Relaxed structures from a DFT study of these cases:
- rutile TiO2 with 4 In for Ti and 2 O vacancies in 8 formula units; lowest arrangement found, stress-free
- anatase TiO2 with 4 In for Ti and 2 O vacancies in 8 formula units; lowest arrangement found, stress-free
- α-PbO2-type TiO2 with 4 In for Ti and 2 O vacancies in 8 formula units; lowest arrangement found, stress-free
- brookite TiO2 with 4 In for Ti and 2 O vacancies in 8 formula units; lowest arrangement found, stress-free

They can include metastable forms, forms that only their symmetry keeps from distorting, and reference structures, such as a clean host or a free molecule. Many lattices were held, and may come from another functional. Learned potentials proposed many of the starting structures, and made any amorphous part.

A crystal, started in the rutile structure (In2Ti2O7), loosely relaxed in PBEsol with the lattice free:
{"group": "Ima2", "cell": {"a": 6.404, "b": 6.981, "c": 12.732}, "sites": [["In", "4b", 0.25, 0.2391, 0.0007], ["In", "4b", 0.25, 0.737, 0.6272], ["O", "4b", 0.25, 0.0487, 0.6341], ["O", "4b", 0.25, 0.0598, 0.8624], ["O", "4b", 0.25, 0.0666, 0.1374], ["O", "8c", 0.042, 0.7357, 0.7676], ["O", "8c", 0.0625, 0.7386, 0.985], ["Ti", "4b", 0.25, 0.2269, 0.7325], ["Ti", "4b", 0.25, 0.6972, 0.3704]]}

A crystal, started in the rutile structure (In2Ti2O7), loosely relaxed in PBEsol with the lattice free:
{"group": "Cm", "cell": {"a": 7.051, "b": 6.432, "c": 6.355, "beta": 90.89}, "sites": [["In", "2a", 0.0128, 0, 0.5037], ["In", "2a", 0.0184, 0.5, 0.7546], ["O", "2a", 0.1818, 0, 0.2276], ["O", "2a", 0.2055, 0, 0.7678], ["O", "2a", 0.3209, 0.5, 0.7757], ["O", "4b", 0.4901, 0.1881, 0.4713], ["O", "4b", 0.4974, 0.2069, 0.0327], ["Ti", "2a", 0.0276, 0, 0.9631], ["Ti", "2a", 0.4358, 0, 0.2406]]}

A crystal, started in the rutile structure (In2Ti2O7), relaxed in PBEsol with the lattice free:
{"group": "Imma", "cell": {"a": 6.403, "b": 12.734, "c": 7.037}, "sites": [["In", "4a", 0, 0, 0], ["In", "4e", 0, 0.25, 0.9562], ["O", "4e", 0, 0.25, 0.6524], ["O", "8h", 0, 0.0036, 0.682], ["O", "16j", 0.2123, 0.1295, 0.0221], ["Ti", "8h", 0, 0.1126, 0.5263]]}

A crystal, started in the rutile structure (In2Ti2O7), relaxed in r2SCAN+rVV10 with the lattice free:
{"group": "Imma", "cell": {"a": 6.381, "b": 12.758, "c": 6.974}, "sites": [["In", "4a", 0, 0, 0], ["In", "4e", 0, 0.25, 0.9609], ["O", "4e", 0, 0.25, 0.6548], ["O", "8h", 0, 0.0059, 0.684], ["O", "16j", 0.2126, 0.1299, 0.0269], ["Ti", "8h", 0, 0.1136, 0.5243]]}

A crystal, started in the rutile structure (In2Ti2O7), relaxed in LDA with the lattice free:
{"group": "Imma", "cell": {"a": 6.354, "b": 12.641, "c": 6.919}, "sites": [["In", "4a", 0, 0, 0], ["In", "4e", 0, 0.25, 0.9576], ["O", "4e", 0, 0.25, 0.6515], ["O", "8h", 0, 0.0036, 0.6828], ["O", "16j", 0.212, 0.1296, 0.0235], ["Ti", "8h", 0, 0.1128, 0.524]]}

A crystal, started in the columbite structure (4 In, 14 O and 4 Ti atoms), loosely relaxed in PBEsol with the lattice free:
22
Lattice="-0.1874 0.4951 5.2559 5.3397 5.5753 0.3809 -4.7321 5.0666 0.7336" pbc="T T T"
O -1.082 2.189 0.61
O 1.918 5.935 0.857
In 2.674 4.042 0.952
O -0.761 4.758 1.043
Ti 0.498 1.324 1.054
In -2.539 3.712 1.724
O 1.498 2.509 1.966
In 0.301 6.505 2.022
O -4.205 4.9 2.872
O 1.733 7.556 3.273
O -1.553 3.312 3.522
O -1 8.884 3.487
O -0.813 5.954 3.69
In -2.198 7.357 4.534
O 1.15 3.893 4.603
Ti -0.563 4.406 4.692
O 3.863 5.939 4.708
Ti 0.13 9.706 4.677
Ti 2.685 7.534 4.83
O 1.597 9.008 5.647
O -3.456 6.16 5.717
O -0.909 8.281 5.994

A crystal, started in the columbite structure (4 In, 14 O and 4 Ti atoms), loosely relaxed in PBEsol with the lattice free:
22
Lattice="-0.3536 -0.4054 5.301 4.769 5.2189 -0.7782 -5.0559 5.4543 -0.1273" pbc="T T T"
O -1.356 1.728 -0.02
O -1.009 4.858 0.481
O -1.763 7.478 0.46
In -2.551 3.481 1.11
Ti -0.052 0.82 1.178
In 2.115 3.716 1.458
O 3.292 5.541 1.536
Ti -0.784 6.386 1.484
O 0.794 7.391 1.466
O -4.174 4.736 1.862
O 0.886 2.014 2.116
O 0.976 5.143 2.631
Ti 0.092 9.144 2.742
Ti 2.212 6.642 2.836
O -1.619 2.894 2.877
O -1.574 8.532 2.889
O -1.651 5.782 3.012
O 0.993 7.924 3.819
In -0.439 4.229 3.906
In -3.102 6.984 3.883
O -4.482 5.409 4.659
O 1.045 3.192 4.839

A crystal, started in the columbite structure (In2Ti2O7), loosely relaxed in PBEsol with the lattice free:
{"group": "P-1", "cell": {"a": 5.272, "b": 7.096, "c": 7.363, "alpha": 82.17, "beta": 89.27, "gamma": 79.75}, "sites": [["In", "2i", 0.3407, 0.1665, 0.6131], ["In", "2i", 0.3574, 0.2085, 0.1008], ["O", "2i", 0.0509, 0.7172, 0.454], ["O", "2i", 0.1015, 0.4241, 0.2124], ["O", "2i", 0.1384, 0.1855, 0.8744], ["O", "2i", 0.3025, 0.6775, 0.9446], ["O", "2i", 0.3404, 0.9189, 0.1932], ["O", "2i", 0.4203, 0.8492, 0.6272], ["O", "2i", 0.4491, 0.434, 0.6795], ["Ti", "2i", 0.1882, 0.6973, 0.1881], ["Ti", "2i", 0.2103, 0.6425, 0.6864]]}

A crystal, started in the columbite structure (In2Ti2O7), relaxed in PBEsol with the lattice free:
{"group": "P-1", "cell": {"a": 5.258, "b": 7.116, "c": 7.456, "alpha": 96.15, "beta": 91.7, "gamma": 102.51}, "sites": [["In", "2i", 0.1828, 0.8098, 0.6847], ["In", "2i", 0.3535, 0.3356, 0.1179], ["O", "2i", 0.0346, 0.7842, 0.9602], ["O", "2i", 0.0952, 0.1065, 0.6945], ["O", "2i", 0.2114, 0.3178, 0.3933], ["O", "2i", 0.2855, 0.5371, 0.7236], ["O", "2i", 0.3465, 0.7863, 0.4272], ["O", "2i", 0.427, 0.6535, 0.1213], ["O", "2i", 0.4408, 0.0626, 0.1765], ["Ti", "2i", 0.2167, 0.8392, 0.1855], ["Ti", "2i", 0.3432, 0.3048, 0.6201]]}

A crystal, started in the columbite structure (In2Ti2O7), loosely relaxed in r2SCAN+rVV10 with the lattice free:
{"group": "P-1", "cell": {"a": 5.175, "b": 6.823, "c": 7.642, "alpha": 84.11, "beta": 89.79, "gamma": 68.4}, "sites": [["In", "2i", 0.1022, 0.7986, 0.9023], ["In", "2i", 0.3615, 0.2868, 0.3123], ["O", "2i", 0.0148, 0.5938, 0.3173], ["O", "2i", 0.0666, 0.141, 0.3918], ["O", "2i", 0.2351, 0.2857, 0.033], ["O", "2i", 0.2362, 0.8744, 0.1356], ["O", "2i", 0.2923, 0.0091, 0.7512], ["O", "2i", 0.4003, 0.5427, 0.8086], ["O", "2i", 0.4599, 0.7282, 0.4375], ["Ti", "2i", 0.0838, 0.8242, 0.3816], ["Ti", "2i", 0.3604, 0.2813, 0.804]]}

A crystal, started in the columbite structure (In2Ti2O7), loosely relaxed in LDA with the lattice free:
{"group": "P-1", "cell": {"a": 5.132, "b": 6.765, "c": 7.586, "alpha": 84.08, "beta": 89.84, "gamma": 68.4}, "sites": [["In", "2i", 0.1037, 0.7983, 0.9028], ["In", "2i", 0.3603, 0.2869, 0.3118], ["O", "2i", 0.0146, 0.5939, 0.3174], ["O", "2i", 0.0658, 0.1405, 0.3917], ["O", "2i", 0.2348, 0.2856, 0.0328], ["O", "2i", 0.2362, 0.875, 0.1363], ["O", "2i", 0.2929, 0.0093, 0.7513], ["O", "2i", 0.4012, 0.5425, 0.8083], ["O", "2i", 0.4614, 0.7286, 0.4373], ["Ti", "2i", 0.0842, 0.8251, 0.3814], ["Ti", "2i", 0.3598, 0.2804, 0.8031]]}

A crystal, started in the brookite structure (4 In, 14 O and 4 Ti atoms), loosely relaxed in PBEsol with the lattice free:
22
Lattice="-0.2372 0.2945 5.3576 0.0669 5.1854 0.3043 -10.484 -0.0911 0.4191" pbc="T T T"
Ti -3.804 2.623 0.664
O -8.123 3.437 0.826
O -5.488 3.446 0.939
In -1.317 5.052 1.114
O -7.428 0.71 1.191
O -10.017 0.765 1.286
O -0.495 3.268 2.108
Ti -6.479 4.44 2.158
In -9.1 2.293 2.362
O -3.445 2.273 2.429
O -2.455 5.083 2.872
O -5.203 5.186 3.204
O -7.462 3.458 3.333
Ti -3.793 0.773 3.611
In -1.71 3.3 3.763
O -8.637 1.174 4.076
O -0.349 4.582 4.764
O -5.021 1.743 4.898
O -2.541 1.814 5.016
In -7.039 2.392 5.065
O -3.216 4.414 5.297
Ti -9.272 5.281 5.663

A crystal, started in the brookite structure (4 In, 14 O and 4 Ti atoms), loosely relaxed in PBEsol with the lattice free:
22
Lattice="0.2113 0.3434 5.3476 -0.0916 5.2493 0.3639 -10.3628 0.1565 -0.3791" pbc="T T T"
O -9.959 1.333 0.156
O -7.344 1.262 0.195
O -8.021 3.92 0.319
Ti -3.904 2.797 0.376
In -1.558 0.464 0.649
O -5.5 3.599 0.794
In -8.724 2.284 1.603
O -3.298 1.741 1.673
In -6.74 4.946 1.92
O -8.292 0.566 2.81
O -0.011 2.963 2.834
O -2.058 4.836 2.836
O -7.322 3.123 3.041
In -3.607 0.69 3.447
O -5.485 4.847 3.589
Ti -1.132 3.671 3.921
O -4.731 2.245 4.406
Ti -6.324 3.235 4.541
O -2.155 2.197 4.55
Ti -8.804 5.65 4.908
O -0.097 4.601 5.163
O -2.781 4.709 5.343

A crystal, started in the brookite structure (4 In, 14 O and 4 Ti atoms), loosely relaxed in PBEsol with the lattice free:
22
Lattice="-0.1254 0.3179 5.2424 0.1823 5.2364 0.3371 -10.4346 -0.3076 0.2244" pbc="T T T"
O -10.083 0.663 0.58
O -7.498 0.708 0.598
Ti -3.814 2.569 0.712
O -8.038 3.337 0.832
O -5.531 3.319 0.893
In -1.211 5.009 1.074
In -9.081 1.896 2.003
O -0.42 3.189 2.074
In -6.732 4.439 2.32
O -3.42 2.253 2.448
O -2.263 5.076 2.865
O -8.595 0.213 3.161
O -5.057 5.222 3.182
Ti -3.798 0.648 3.541
O -7.374 2.783 3.462
In -1.66 3.195 3.706
O -0.181 4.375 4.682
O -5 1.68 4.874
O -2.525 1.746 4.956
Ti -6.71 2.412 5.095
Ti -9.091 4.993 5.133
O -3.084 4.38 5.249

A crystal, started in the brookite structure (4 In, 14 O and 4 Ti atoms), loosely relaxed in PBEsol with the lattice free:
22
Lattice="-0.2387 -0.3311 5.3661 -0.08 5.1809 -0.3512 -10.3512 0.1381 0.4287" pbc="T T T"
O -7.389 4.429 0.095
In -1.764 4.449 0.522
Ti -3.784 1.874 0.865
O -8.61 1.425 1.254
O -0.47 3.155 1.606
O -3.02 3.328 2.013
O -4.995 1.145 2.097
In -6.932 0.248 2.228
O -2.266 0.886 2.245
Ti -9.27 2.526 2.535
O -8.394 4.095 2.958
O -5.802 4.063 3.045
In -3.925 5.002 2.957
Ti -1.596 2.457 3.241
O -7.667 1.61 3.728
O -10.27 1.692 3.883
O -0.806 4.114 4.176
Ti -6.677 3.077 4.303
O -2.62 2.298 4.724
In -9.229 0.09 4.836
O -3.612 -0.063 5.338
O -5.335 2.326 5.271

A crystal, started in the brookite structure (4 In, 14 O and 4 Ti atoms), relaxed in PBEsol with the lattice free:
22
Lattice="0.1017 -0.353 5.3313 0.2835 5.1761 -0.3743 -10.4227 -0.476 -0.1797" pbc="T T T"
Ti -1.435 4.26 0.405
O -8.312 1.108 0.658
In -3.69 1.836 0.756
In -6.845 -0.302 1.604
O -0.265 3.16 1.71
O -2.688 3.248 1.928
O -5.136 0.909 1.962
Ti -8.992 2.059 2.006
O -2.147 0.593 2.22
O -8.088 3.63 2.282
O -5.335 3.586 2.412
Ti -1.363 2.088 2.938
O -10.064 1.002 3.184
O -7.533 1.124 3.184
In -3.975 -0.296 3.306
Ti -6.158 2.376 3.548
In -8.858 -0.337 4.342
O -4.86 1.581 4.47
O -1.897 2.392 4.666
O -6.892 3.563 4.762
O 0.088 4.45 4.907
O -3.057 -0.364 5.182

A crystal, started in the brookite structure (4 In, 14 O and 4 Ti atoms), loosely relaxed in r2SCAN+rVV10 with the lattice free:
22
Lattice="0.1198 -0.3444 5.3097 0.2825 5.1605 -0.3645 -10.4166 -0.4756 -0.2154" pbc="T T T"
Ti -1.438 4.251 0.419
O -8.297 1.112 0.615
In -3.677 1.847 0.745
In -6.825 -0.292 1.549
O -0.259 3.158 1.707
O -5.125 0.915 1.932
Ti -8.975 2.065 1.963
O -2.683 3.24 1.955
O -2.142 0.598 2.218
O -8.078 3.637 2.226
O -5.319 3.577 2.362
Ti -1.355 2.087 2.944
O -10.045 1.008 3.147
O -7.512 1.127 3.137
In -3.973 -0.288 3.295
Ti -6.129 2.361 3.498
In -8.837 -0.331 4.29
O -4.834 1.568 4.436
O -1.887 2.361 4.682
O -6.862 3.561 4.703
O 0.094 4.438 4.871
O -3.056 -0.376 5.173

A crystal, started in the brookite structure (4 In, 14 O and 4 Ti atoms), loosely relaxed in LDA with the lattice free:
22
Lattice="0.1211 -0.3458 5.2676 0.2895 5.1242 -0.3653 -10.3216 -0.4919 -0.2191" pbc="T T T"
Ti -1.42 4.224 0.426
O -8.221 1.078 0.6
In -3.657 1.845 0.741
In -6.761 -0.314 1.528
O -0.246 3.151 1.714
O -5.094 0.911 1.924
Ti -8.886 2.019 1.945
O -2.642 3.218 1.926
O -2.13 0.588 2.2
O -7.956 3.564 2.212
O -5.238 3.535 2.317
Ti -1.341 2.07 2.921
O -9.957 0.954 3.104
O -7.452 1.089 3.109
In -3.934 -0.287 3.27
Ti -6.075 2.328 3.438
In -8.755 -0.364 4.247
O -4.788 1.554 4.389
O -1.87 2.36 4.642
O -6.784 3.516 4.652
O 0.117 4.394 4.845
O -3.022 -0.36 5.135
